Relaxed structures: I4/mcm Mo2B(001) on Fm-3m K2Te(110)

3 cells of Mo2B(001) on 2 of K2Te(110), with [010] along [1-10]; the film is strained by +3.9% and −2.0% in the plane and −0.8% along its normal. The learned potential PET-MAD placed the film on the substrate, for up to three pairs of terminations. DFT then relaxed up to 6 Å on each side of the interface, with the rest of the substrate held and the rest of the film rigid, and the same atoms of each slab alone.

The interface (30 B, 28 K, 60 Mo and 14 Te atoms), relaxed in r2SCAN+rVV10:
132
Lattice="5.7496 0 0 0 16.2622 0 0 0 43.2" pbc="T T F"
K 2.869 1.867 6.599
K 2.871 6.262 6.595
K 2.869 9.998 6.599
K 2.871 14.393 6.595
Te 5.744 -0.001 6.665
Te 5.744 8.13 6.665
Te 2.869 4.066 9.336
Te 2.869 12.197 9.336
K 5.747 2.044 9.431
K 5.747 6.087 9.434
K 5.747 10.175 9.431
K 5.747 14.218 9.434
Te 0 0 12.259
K 2.875 2.033 12.259
K 2.875 6.098 12.259
Te 0 8.131 12.259
K 2.875 10.164 12.259
K 2.875 14.229 12.259
K 0 2.033 15.134
Te 2.875 4.066 15.134
K 0 6.098 15.134
K 0 10.164 15.134
Te 2.875 12.197 15.134
K 0 14.229 15.134
Te 0 0 18.008
K 2.875 2.033 18.008
K 2.875 6.098 18.008
Te 0 8.131 18.008
K 2.875 10.164 18.008
K 2.875 14.229 18.008
Te 2.874 4.058 20.734
Te 2.868 12.187 20.801
K 5.677 2.026 20.919
K 0.071 6.074 20.915
K 0.031 10.223 20.886
K 5.695 14.235 20.993
K 2.542 2.077 23.573
K 3.219 5.731 23.672
K 3.08 10.22 23.72
K 2.691 14.234 23.655
Te 5.471 0.06 24.147
Te 0.374 7.641 24.518
Mo 4.303 1.293 26.511
Mo 5.318 14.608 26.525
Mo 1.405 0.374 26.613
Mo 1.32 5.829 26.6
Mo 4.314 6.696 26.647
Mo 2.212 8.535 26.606
Mo 5.241 9.377 26.605
Mo 1.269 11.395 26.639
Mo 4.337 12.122 26.613
Mo 2.279 3.217 26.675
Mo 5.106 3.924 26.652
Mo 2.243 13.879 26.751
B 3.252 10.316 27.529
B 3.353 15.736 27.492
B 0.43 2.17 27.657
B 3.257 4.952 27.702
B 0.403 7.607 27.837
B 0.368 13.029 27.946
Mo 5.13 0.387 28.816
Mo 2.312 1.261 28.853
Mo 4.291 3.106 28.888
Mo 1.403 3.966 28.911
Mo 5.168 5.797 28.887
Mo 2.3 6.704 28.878
Mo 4.247 8.548 28.867
Mo 1.403 9.435 28.875
Mo 5.1 11.211 28.92
Mo 2.29 12.077 28.913
Mo 4.225 13.992 28.881
Mo 1.403 14.875 28.917
B 0.393 7.615 30.012
B 0.388 13.039 29.988
B 0.411 2.164 30.062
B 3.28 4.898 30.088
B 3.268 10.308 30.198
B 3.286 15.753 30.159
Mo 4.286 1.279 31.248
Mo 1.392 5.811 31.243
Mo 4.269 6.7 31.244
Mo 2.263 8.503 31.248
Mo 5.173 14.819 31.248
Mo 1.394 0.397 31.255
Mo 2.289 3.091 31.259
Mo 5.153 3.981 31.266
Mo 5.164 9.391 31.257
Mo 1.37 11.241 31.261
Mo 4.28 12.135 31.263
Mo 2.283 13.925 31.256
B 0.403 2.186 32.419
B 3.276 4.895 32.424
B 0.403 7.606 32.419
B 3.276 10.316 32.424
B 0.403 13.027 32.419
B 3.276 15.737 32.424
Mo 5.162 0.393 33.607
Mo 2.287 1.268 33.607
Mo 4.263 3.1 33.607
Mo 1.387 3.981 33.607
Mo 5.162 5.813 33.607
Mo 2.287 6.689 33.607
Mo 4.263 8.521 33.607
Mo 1.387 9.402 33.607
Mo 5.162 11.234 33.607
Mo 2.287 12.11 33.607
Mo 4.263 13.941 33.607
Mo 1.387 14.823 33.607
B 0.401 2.184 34.757
B 3.277 4.896 34.755
B 0.401 7.605 34.757
B 3.277 10.316 34.755
B 0.401 13.026 34.757
B 3.277 15.737 34.755
Mo 1.387 0.388 35.928
Mo 4.263 1.271 35.93
Mo 2.288 3.099 35.928
Mo 5.16 3.982 35.928
Mo 1.387 5.809 35.928
Mo 4.263 6.691 35.93
Mo 2.288 8.52 35.928
Mo 5.16 9.402 35.928
Mo 1.387 11.23 35.928
Mo 4.263 12.112 35.93
Mo 2.288 13.941 35.928
Mo 5.16 14.823 35.928
B 0.4 2.185 36.589
B 3.276 4.894 36.592
B 0.4 7.606 36.589
B 3.276 10.314 36.592
B 0.4 13.026 36.589
B 3.276 15.735 36.592

The strained slab of I4/mcm Mo2B(001) alone (30 B and 60 Mo atoms), relaxed in r2SCAN+rVV10:
90
Lattice="5.7496 0 0 0 16.2622 0 0 0 23.04" pbc="T T F"
Mo 1.308 0.498 6.534
Mo 5.239 3.843 6.535
Mo 1.395 5.826 6.545
Mo 4.265 6.64 6.546
Mo 2.37 8.633 6.532
Mo 4.182 11.968 6.535
Mo 2.279 13.961 6.546
Mo 5.152 14.776 6.546
Mo 4.317 1.289 6.553
Mo 2.228 3.049 6.553
Mo 5.101 9.422 6.551
Mo 1.444 11.178 6.554
B 3.305 4.853 7.472
B 0.431 7.616 7.462
B 0.366 12.986 7.46
B 3.24 15.748 7.47
B 0.398 2.169 7.802
B 3.274 10.301 7.808
Mo 5.121 0.339 8.802
Mo 2.31 1.211 8.804
Mo 4.236 3.127 8.803
Mo 1.424 3.999 8.802
Mo 5.136 5.804 8.778
Mo 2.26 6.668 8.778
Mo 4.302 8.47 8.802
Mo 1.361 9.34 8.802
Mo 5.186 11.261 8.803
Mo 2.246 12.132 8.801
Mo 4.287 13.934 8.777
Mo 1.41 14.796 8.778
B 0.398 2.169 9.878
B 3.273 10.3 9.872
B 3.278 4.891 10.067
B 0.404 7.579 10.074
B 0.393 13.023 10.074
B 3.268 15.709 10.067
Mo 1.375 0.383 11.16
Mo 4.28 1.274 11.159
Mo 2.267 3.065 11.16
Mo 5.171 3.955 11.161
Mo 1.395 5.79 11.176
Mo 4.268 6.678 11.176
Mo 2.298 8.516 11.161
Mo 5.14 9.406 11.159
Mo 1.406 11.194 11.159
Mo 4.248 12.085 11.161
Mo 2.278 13.922 11.176
Mo 5.151 14.811 11.176
B 0.4 2.17 12.331
B 3.274 4.879 12.336
B 0.4 7.59 12.331
B 3.274 10.3 12.336
B 0.4 13.011 12.331
B 3.274 15.721 12.336
Mo 5.16 0.377 13.519
Mo 2.284 1.252 13.519
Mo 4.26 3.084 13.519
Mo 1.385 3.965 13.519
Mo 5.16 5.797 13.519
Mo 2.284 6.673 13.519
Mo 4.26 8.505 13.519
Mo 1.385 9.386 13.519
Mo 5.16 11.218 13.519
Mo 2.284 12.094 13.519
Mo 4.26 13.925 13.519
Mo 1.385 14.807 13.519
B 0.398 2.168 14.669
B 3.275 4.88 14.668
B 0.398 7.589 14.669
B 3.275 10.3 14.668
B 0.398 13.01 14.669
B 3.275 15.721 14.668
Mo 1.385 0.372 15.84
Mo 4.26 1.254 15.842
Mo 2.286 3.083 15.84
Mo 5.157 3.966 15.84
Mo 1.385 5.793 15.84
Mo 4.26 6.675 15.842
Mo 2.286 8.504 15.84
Mo 5.157 9.386 15.84
Mo 1.385 11.214 15.84
Mo 4.26 12.096 15.842
Mo 2.286 13.925 15.84
Mo 5.157 14.807 15.84
B 0.398 2.169 16.501
B 3.273 4.878 16.504
B 0.398 7.589 16.501
B 3.273 10.298 16.504
B 0.398 13.01 16.501
B 3.273 15.719 16.504

The interface (30 B, 28 K, 60 Mo and 14 Te atoms), relaxed in r2SCAN+rVV10:
132
Lattice="5.7496 0 0 0 16.2622 0 0 0 44.8" pbc="T T F"
K 2.869 1.867 7.287
K 2.871 6.262 7.283
K 2.869 9.998 7.287
K 2.871 14.393 7.283
Te 5.744 -0.001 7.352
Te 5.744 8.13 7.352
Te 2.869 4.066 10.023
Te 2.869 12.197 10.023
K 5.747 2.044 10.119
K 5.747 6.087 10.121
K 5.747 10.175 10.119
K 5.747 14.218 10.121
Te 0 0 12.946
K 2.875 2.033 12.946
K 2.875 6.098 12.946
Te 0 8.131 12.946
K 2.875 10.164 12.946
K 2.875 14.229 12.946
K 0 2.033 15.821
Te 2.875 4.066 15.821
K 0 6.098 15.821
K 0 10.164 15.821
Te 2.875 12.197 15.821
K 0 14.229 15.821
Te 0 0 18.696
K 2.875 2.033 18.696
K 2.875 6.098 18.696
Te 0 8.131 18.696
K 2.875 10.164 18.696
K 2.875 14.229 18.696
K 0.053 2.176 21.421
Te 2.938 4.107 21.475
Te 2.814 12.182 21.474
K 5.648 14.18 21.546
K 0.085 6.186 21.716
K 5.728 10.147 21.679
K 2.989 1.908 24.151
K 2.562 14.191 24.241
K 3.09 5.988 24.401
K 2.969 10.358 24.476
Te 0.105 8.294 24.977
Te 5.387 15.737 25.423
B 2.514 2.175 26.797
B 2.5 7.506 26.804
B 2.462 12.936 26.779
Mo 0.585 6.512 27.414
Mo 4.319 8.506 27.431
Mo 3.494 0.349 27.475
Mo 0.628 1.201 27.468
Mo 4.364 3.195 27.511
Mo 1.489 3.951 27.512
Mo 1.484 9.326 27.454
Mo 0.588 11.982 27.514
Mo 4.348 13.927 27.474
Mo 1.475 14.777 27.49
Mo 3.434 5.717 27.606
Mo 3.415 11.153 27.591
B 2.494 2.138 28.609
B 2.463 7.575 28.611
B 2.475 12.998 28.61
B 5.333 10.238 28.694
B 5.38 4.869 28.772
B 5.356 15.693 28.762
Mo 1.498 0.357 29.796
Mo 4.347 1.243 29.789
Mo 0.627 3.041 29.811
Mo 3.477 3.913 29.834
Mo 1.508 5.778 29.819
Mo 4.352 6.684 29.809
Mo 0.617 8.456 29.776
Mo 3.465 9.345 29.83
Mo 1.466 11.188 29.791
Mo 4.341 12.074 29.819
Mo 0.607 13.876 29.788
Mo 3.464 14.76 29.798
B 5.359 4.858 30.911
B 5.354 10.256 30.941
B 5.353 15.69 30.904
B 2.48 2.131 31.082
B 2.47 7.56 31.086
B 2.469 12.976 31.057
Mo 3.457 0.33 32.163
Mo 0.583 1.229 32.161
Mo 4.373 3.045 32.163
Mo 1.494 3.937 32.161
Mo 3.457 5.751 32.163
Mo 0.583 6.65 32.161
Mo 4.373 8.465 32.163
Mo 1.494 9.357 32.161
Mo 3.457 11.171 32.163
Mo 0.583 12.07 32.161
Mo 4.373 13.886 32.163
Mo 1.494 14.778 32.161
B 2.478 2.135 33.281
B 2.478 7.556 33.281
B 2.478 12.977 33.281
B 5.352 4.846 33.375
B 5.352 10.266 33.375
B 5.352 15.687 33.375
Mo 1.494 0.354 34.527
Mo 4.351 1.226 34.541
Mo 0.599 3.045 34.544
Mo 3.457 3.92 34.525
Mo 1.494 5.774 34.527
Mo 4.351 6.647 34.541
Mo 0.599 8.465 34.544
Mo 3.457 9.341 34.525
Mo 1.494 11.195 34.527
Mo 4.351 12.068 34.541
Mo 0.599 13.886 34.544
Mo 3.457 14.762 34.525
B 2.475 2.136 35.739
B 5.352 4.845 35.679
B 2.475 7.557 35.739
B 5.352 10.266 35.679
B 2.475 12.978 35.739
B 5.352 15.687 35.679
Mo 3.448 0.332 36.815
Mo 0.619 1.182 36.827
Mo 4.331 3.092 36.825
Mo 1.502 3.941 36.819
Mo 3.448 5.753 36.815
Mo 0.619 6.603 36.827
Mo 4.331 8.513 36.825
Mo 1.502 9.361 36.819
Mo 3.448 11.173 36.815
Mo 0.619 12.024 36.827
Mo 4.331 13.934 36.825
Mo 1.502 14.782 36.819
B 2.473 2.134 37.524
B 2.473 7.555 37.524
B 2.473 12.976 37.524

The strained slab of I4/mcm Mo2B(001) alone (30 B and 60 Mo atoms), relaxed in r2SCAN+rVV10:
90
Lattice="5.7496 0 0 0 16.2622 0 0 0 24" pbc="T T F"
B 2.483 2.14 6.613
B 2.483 7.561 6.613
B 2.483 12.981 6.613
Mo 0.616 1.169 7.339
Mo 4.349 3.111 7.339
Mo 0.616 6.59 7.339
Mo 4.349 8.531 7.339
Mo 0.616 12.011 7.339
Mo 4.349 13.952 7.339
Mo 3.445 0.325 7.36
Mo 1.521 3.955 7.36
Mo 3.445 5.746 7.36
Mo 1.521 9.376 7.36
Mo 3.445 11.166 7.36
Mo 1.521 14.797 7.36
B 2.483 2.14 8.453
B 5.357 4.851 8.538
B 2.483 7.561 8.453
B 5.357 10.271 8.538
B 2.483 12.981 8.453
B 5.357 15.692 8.538
Mo 1.487 0.36 9.646
Mo 4.349 1.236 9.636
Mo 0.616 3.044 9.635
Mo 3.479 3.92 9.646
Mo 1.487 5.781 9.646
Mo 4.349 6.656 9.636
Mo 0.616 8.465 9.635
Mo 3.479 9.34 9.646
Mo 1.487 11.201 9.646
Mo 4.349 12.077 9.636
Mo 0.616 13.886 9.635
Mo 3.479 14.761 9.646
B 5.357 4.851 10.78
B 5.357 10.272 10.78
B 5.357 15.692 10.78
B 2.484 2.139 10.907
B 2.484 7.56 10.907
B 2.484 12.981 10.907
Mo 3.463 0.335 12.001
Mo 0.589 1.234 11.999
Mo 4.379 3.049 12.001
Mo 1.5 3.941 11.999
Mo 3.463 5.755 12.001
Mo 0.589 6.654 11.999
Mo 4.379 8.47 12.001
Mo 1.5 9.362 11.999
Mo 3.463 11.176 12.001
Mo 0.589 12.075 11.999
Mo 4.379 13.891 12.001
Mo 1.5 14.783 11.999
B 2.484 2.14 13.119
B 2.484 7.561 13.119
B 2.484 12.981 13.119
B 5.358 4.85 13.213
B 5.358 10.271 13.213
B 5.358 15.692 13.213
Mo 1.5 0.358 14.366
Mo 4.357 1.231 14.379
Mo 0.605 3.049 14.382
Mo 3.463 3.925 14.363
Mo 1.5 5.779 14.366
Mo 4.357 6.652 14.379
Mo 0.605 8.47 14.382
Mo 3.463 9.345 14.363
Mo 1.5 11.2 14.366
Mo 4.357 12.073 14.379
Mo 0.605 13.891 14.382
Mo 3.463 14.766 14.363
B 5.358 4.85 15.517
B 5.358 10.271 15.517
B 5.358 15.691 15.517
B 2.481 2.141 15.577
B 2.481 7.562 15.577
B 2.481 12.982 15.577
Mo 3.454 0.337 16.653
Mo 0.625 1.187 16.665
Mo 4.337 3.097 16.664
Mo 1.508 3.945 16.657
Mo 3.454 5.757 16.653
Mo 0.625 6.607 16.665
Mo 4.337 8.518 16.664
Mo 1.508 9.366 16.657
Mo 3.454 11.178 16.653
Mo 0.625 12.028 16.665
Mo 4.337 13.938 16.664
Mo 1.508 14.787 16.657
B 2.479 2.139 17.362
B 2.479 7.56 17.362
B 2.479 12.98 17.362

The interface (30 B, 28 K, 60 Mo and 14 Te atoms), relaxed in r2SCAN+rVV10:
132
Lattice="5.7496 0 0 0 16.2622 0 0 0 43.2" pbc="T T F"
K 2.869 1.867 6.921
K 2.871 6.262 6.917
K 2.869 9.998 6.921
K 2.871 14.393 6.917
Te 5.744 -0.001 6.987
Te 5.744 8.13 6.987
Te 2.869 4.066 9.658
Te 2.869 12.197 9.658
K 5.747 2.044 9.753
K 5.747 6.087 9.756
K 5.747 10.175 9.753
K 5.747 14.218 9.756
Te 0 0 12.581
K 2.875 2.033 12.581
K 2.875 6.098 12.581
Te 0 8.131 12.581
K 2.875 10.164 12.581
K 2.875 14.229 12.581
K 0 2.033 15.456
Te 2.875 4.066 15.456
K 0 6.098 15.456
K 0 10.164 15.456
Te 2.875 12.197 15.456
K 0 14.229 15.456
Te 0 0 18.331
K 2.875 2.033 18.331
K 2.875 6.098 18.331
Te 0 8.131 18.331
K 2.875 10.164 18.331
K 2.875 14.229 18.331
Te 2.847 4.057 21.098
Te 2.927 12.188 21.098
K 5.606 2.012 21.228
K 0.08 6.089 21.218
K 0.168 10.142 21.228
K 5.694 14.221 21.22
K 2.279 2.152 23.947
K 3.332 5.981 23.929
K 3.511 10.267 23.939
K 2.475 14.115 23.928
Te 5.152 0.036 24.334
Te 0.645 8.155 24.321
B 4.317 2.276 26.319
B 1.492 4.897 26.29
B 4.273 7.6 26.34
B 1.498 10.408 26.306
B 4.326 13.031 26.3
B 1.545 15.729 26.329
Mo 0.459 1.284 26.922
Mo 0.48 6.71 26.945
Mo 5.356 9.411 26.918
Mo 5.335 14.838 26.949
Mo 3.384 0.403 26.973
Mo 5.329 4.011 27.019
Mo 2.432 8.53 26.975
Mo 0.488 12.146 27.018
Mo 2.453 3.129 27.058
Mo 3.372 5.812 27.095
Mo 3.363 11.263 27.05
Mo 2.447 13.939 27.096
B 4.357 2.206 28.21
B 1.442 4.947 28.168
B 4.335 7.653 28.188
B 1.459 10.338 28.162
B 4.376 13.074 28.212
B 1.485 15.787 28.151
Mo 5.376 0.413 29.301
Mo 2.474 1.278 29.341
Mo 0.473 3.149 29.329
Mo 2.452 6.718 29.349
Mo 0.454 8.564 29.3
Mo 3.332 9.425 29.342
Mo 5.354 11.262 29.329
Mo 3.359 14.865 29.348
Mo 3.335 4.005 29.359
Mo 5.337 5.833 29.352
Mo 2.473 12.117 29.354
Mo 0.495 13.979 29.351
B 4.354 2.198 30.467
B 4.349 7.637 30.489
B 4.353 13.056 30.48
B 1.467 4.924 30.6
B 1.465 10.33 30.591
B 1.468 15.765 30.604
Mo 3.367 0.409 31.692
Mo 0.488 1.301 31.691
Mo 2.451 3.115 31.693
Mo 5.327 4.014 31.691
Mo 3.367 5.83 31.692
Mo 0.488 6.722 31.691
Mo 2.451 8.536 31.693
Mo 5.327 9.435 31.691
Mo 3.367 11.251 31.692
Mo 0.488 12.143 31.691
Mo 2.451 13.957 31.693
Mo 5.327 14.856 31.691
B 1.472 4.921 32.768
B 1.472 10.341 32.768
B 1.472 15.762 32.768
B 4.344 2.21 32.989
B 4.344 7.63 32.989
B 4.344 13.051 32.989
Mo 5.379 0.383 34.053
Mo 2.422 1.254 34.055
Mo 0.515 3.171 34.058
Mo 3.306 4.038 34.051
Mo 5.379 5.803 34.053
Mo 2.422 6.675 34.055
Mo 0.515 8.591 34.058
Mo 3.306 9.458 34.051
Mo 5.379 11.224 34.053
Mo 2.422 12.095 34.055
Mo 0.515 14.012 34.058
Mo 3.306 14.879 34.051
B 4.344 2.209 35.028
B 4.344 7.63 35.028
B 4.344 13.05 35.028
B 1.462 4.919 35.587
B 1.462 10.34 35.587
B 1.462 15.761 35.587
Mo 3.471 0.51 36.302
Mo 0.397 1.379 36.303
Mo 2.544 3.049 36.303
Mo 5.206 3.905 36.309
Mo 3.471 5.931 36.302
Mo 0.397 6.8 36.303
Mo 2.544 8.469 36.303
Mo 5.206 9.326 36.309
Mo 3.471 11.351 36.302
Mo 0.397 12.221 36.303
Mo 2.544 13.89 36.303
Mo 5.206 14.746 36.309

The strained slab of I4/mcm Mo2B(001) alone (30 B and 60 Mo atoms), relaxed in r2SCAN+rVV10:
90
Lattice="5.7496 0 0 0 16.2622 0 0 0 23.04" pbc="T T F"
B 4.348 2.205 6.522
B 1.473 4.916 6.508
B 4.348 7.626 6.522
B 1.473 10.336 6.508
B 4.348 13.047 6.522
B 1.473 15.757 6.508
Mo 3.373 0.399 7.206
Mo 0.494 1.301 7.205
Mo 2.453 3.11 7.205
Mo 5.323 4.012 7.206
Mo 3.373 5.82 7.206
Mo 0.494 6.722 7.205
Mo 2.453 8.531 7.205
Mo 5.323 9.433 7.206
Mo 3.373 11.241 7.206
Mo 0.494 12.142 7.205
Mo 2.453 13.951 7.206
Mo 5.323 14.854 7.206
B 4.348 2.206 8.405
B 1.473 4.916 8.361
B 4.348 7.626 8.405
B 1.473 10.337 8.361
B 4.348 13.047 8.405
B 1.473 15.757 8.361
Mo 5.36 0.413 9.534
Mo 2.476 1.268 9.534
Mo 0.471 3.142 9.534
Mo 3.336 3.998 9.535
Mo 5.36 5.834 9.534
Mo 2.476 6.689 9.534
Mo 0.471 8.563 9.534
Mo 3.336 9.418 9.535
Mo 5.36 11.255 9.534
Mo 2.476 12.11 9.534
Mo 0.471 13.984 9.534
Mo 3.336 14.839 9.535
B 4.348 2.206 10.682
B 4.347 7.627 10.682
B 4.347 13.048 10.682
B 1.475 4.916 10.803
B 1.475 10.336 10.803
B 1.475 15.757 10.803
Mo 3.369 0.405 11.889
Mo 0.491 1.297 11.887
Mo 2.453 3.111 11.889
Mo 5.33 4.01 11.887
Mo 3.369 5.825 11.889
Mo 0.491 6.718 11.887
Mo 2.453 8.531 11.889
Mo 5.33 9.431 11.887
Mo 3.369 11.246 11.889
Mo 0.491 12.138 11.887
Mo 2.453 13.952 11.889
Mo 5.33 14.851 11.887
B 1.475 4.916 12.965
B 1.475 10.337 12.965
B 1.475 15.758 12.965
B 4.347 2.205 13.185
B 4.347 7.626 13.185
B 4.347 13.047 13.185
Mo 5.382 0.378 14.25
Mo 3.309 4.033 14.248
Mo 5.382 5.799 14.25
Mo 3.309 9.454 14.248
Mo 5.382 11.22 14.25
Mo 3.309 14.875 14.248
Mo 2.425 1.249 14.252
Mo 0.518 3.166 14.254
Mo 2.425 6.67 14.252
Mo 0.518 8.587 14.254
Mo 2.425 12.091 14.252
Mo 0.518 14.008 14.254
B 4.347 2.204 15.225
B 4.347 7.625 15.225
B 4.347 13.046 15.225
B 1.465 4.915 15.784
B 1.465 10.335 15.784
B 1.465 15.756 15.784
Mo 3.474 0.505 16.498
Mo 0.4 1.375 16.5
Mo 2.547 3.044 16.5
Mo 5.209 3.9 16.506
Mo 3.474 5.926 16.498
Mo 0.4 6.795 16.5
Mo 2.547 8.465 16.5
Mo 5.209 9.321 16.506
Mo 3.474 11.347 16.498
Mo 0.4 12.216 16.5
Mo 2.547 13.886 16.5
Mo 5.209 14.742 16.506
